Relaxed structures: Pm-3m Ca3SnO(110) on F-43m BAs(110)

1 cell of Ca3SnO(110) on 2 of BAs(110), with [001] along [001]; the film is strained by −0.6% and −0.6% in the plane and +0.4% along its normal. The learned potential PET-MAD placed the film on the substrate, for up to three pairs of terminations. DFT then relaxed up to 6 Å on each side of the interface, with the rest of the substrate held and the rest of the film rigid, and the same atoms of each slab alone.

The interface (28 As, 28 B, 21 Ca, 7 O and 7 Sn atoms), relaxed in r2SCAN+rVV10:
91
Lattice="0 4.7805 0 -6.7606 0 0 0 0 60.48" pbc="T T F"
As -3.384 1.116 6.587
As -0.004 1.116 6.587
B -5.073 2.119 7.114
B -1.693 2.119 7.114
As -5.071 3.611 8.428
As -1.69 3.611 8.428
B -3.381 4.776 8.413
B -0.001 4.776 8.413
As -6.758 1.188 10.114
As -3.378 1.188 10.114
B -5.068 2.383 10.131
B -1.688 2.383 10.131
B -3.38 0 11.806
B 0 0 11.806
As -5.07 3.585 11.806
As -1.69 3.585 11.806
As -3.38 1.195 13.497
As 0 1.195 13.497
B -5.07 2.39 13.497
B -1.69 2.39 13.497
B -3.38 0 15.187
B 0 0 15.187
As -5.07 3.585 15.187
As -1.69 3.585 15.187
As -3.38 1.195 16.877
As 0 1.195 16.877
B -5.07 2.39 16.877
B -1.69 2.39 16.877
B -3.38 0 18.567
B 0 0 18.567
As -5.07 3.585 18.567
As -1.69 3.585 18.567
As -3.38 1.195 20.257
As 0 1.195 20.257
B -5.07 2.39 20.257
B -1.69 2.39 20.257
B -3.38 0 21.947
B 0 0 21.947
As -5.07 3.585 21.947
As -1.69 3.585 21.947
As -3.38 1.195 23.637
As 0 1.195 23.637
B -5.07 2.39 23.637
B -1.69 2.39 23.637
As -5.074 3.576 25.345
As -1.69 3.579 25.332
B -3.383 4.77 25.31
B -0.001 4.765 25.31
As -3.375 1.194 27.017
As -0.013 1.173 27.031
B -5.082 2.359 27.022
B -1.688 2.374 26.996
B -0.023 4.486 28.423
B -3.366 4.598 28.462
As -5.049 3.546 28.84
As -1.718 3.488 28.844
Ca -3.422 1.557 30.675
Ca -5.567 3.876 31.917
O -5.262 1.482 32.219
Sn -2.16 3.916 32.403
Ca -0.336 1.498 33.699
Ca -3.769 1.505 33.936
O -1.953 1.505 35.632
Sn -5.349 3.89 35.598
Ca -1.928 3.894 35.599
Ca -3.622 1.503 37.264
Ca -0.241 1.501 37.263
O -5.312 1.503 38.971
Ca -5.31 3.893 38.97
Sn -1.929 3.892 38.971
Ca -3.621 1.501 40.676
Ca -0.242 1.503 40.677
O -1.932 1.503 42.384
Sn -5.309 3.892 42.384
Ca -1.93 3.893 42.384
Ca -3.622 1.503 44.09
Ca -0.241 1.501 44.089
O -5.312 1.503 45.797
Ca -5.31 3.893 45.797
Sn -1.929 3.892 45.797
Ca -3.621 1.501 47.503
Ca -0.242 1.503 47.504
O -1.931 1.502 49.167
Sn -5.345 3.893 49.178
Ca -1.899 3.893 49.198
Ca -3.699 1.503 50.768
Ca -0.315 1.502 51.093
Sn -1.992 3.895 52.542
O -5.114 1.503 52.6
Ca -5.407 3.892 52.656
Ca -3.273 1.504 53.956

The strained slab of Pm-3m Ca3SnO(110) alone (21 Ca, 7 O and 7 Sn atoms), relaxed in r2SCAN+rVV10:
35
Lattice="0 4.7805 0 -6.7606 0 0 0 0 38.4" pbc="T T F"
Ca -3.302 1.481 7.64
O -5.134 1.481 8.998
Ca -5.436 3.871 8.95
Sn -2.021 3.871 9.05
Ca -0.333 1.48 10.505
Ca -3.734 1.48 10.814
O -1.97 1.48 12.407
Sn -5.391 3.871 12.379
Ca -1.945 3.871 12.394
Ca -3.662 1.481 14.081
Ca -0.28 1.479 14.079
O -5.351 1.481 15.787
Ca -5.35 3.871 15.787
Sn -1.968 3.87 15.788
Ca -3.661 1.479 17.493
Ca -0.282 1.481 17.494
O -1.971 1.481 19.201
Sn -5.349 3.87 19.201
Ca -1.969 3.871 19.2
Ca -3.662 1.481 20.907
Ca -0.28 1.479 20.906
O -5.351 1.481 22.614
Ca -5.35 3.871 22.613
Sn -1.968 3.87 22.614
Ca -3.661 1.479 24.319
Ca -0.282 1.481 24.32
O -1.971 1.48 25.984
Sn -5.385 3.871 25.994
Ca -1.938 3.871 26.015
Ca -3.738 1.481 27.585
Ca -0.354 1.481 27.909
O -5.154 1.481 29.417
Sn -2.031 3.873 29.359
Ca -5.447 3.871 29.473
Ca -3.312 1.482 30.773
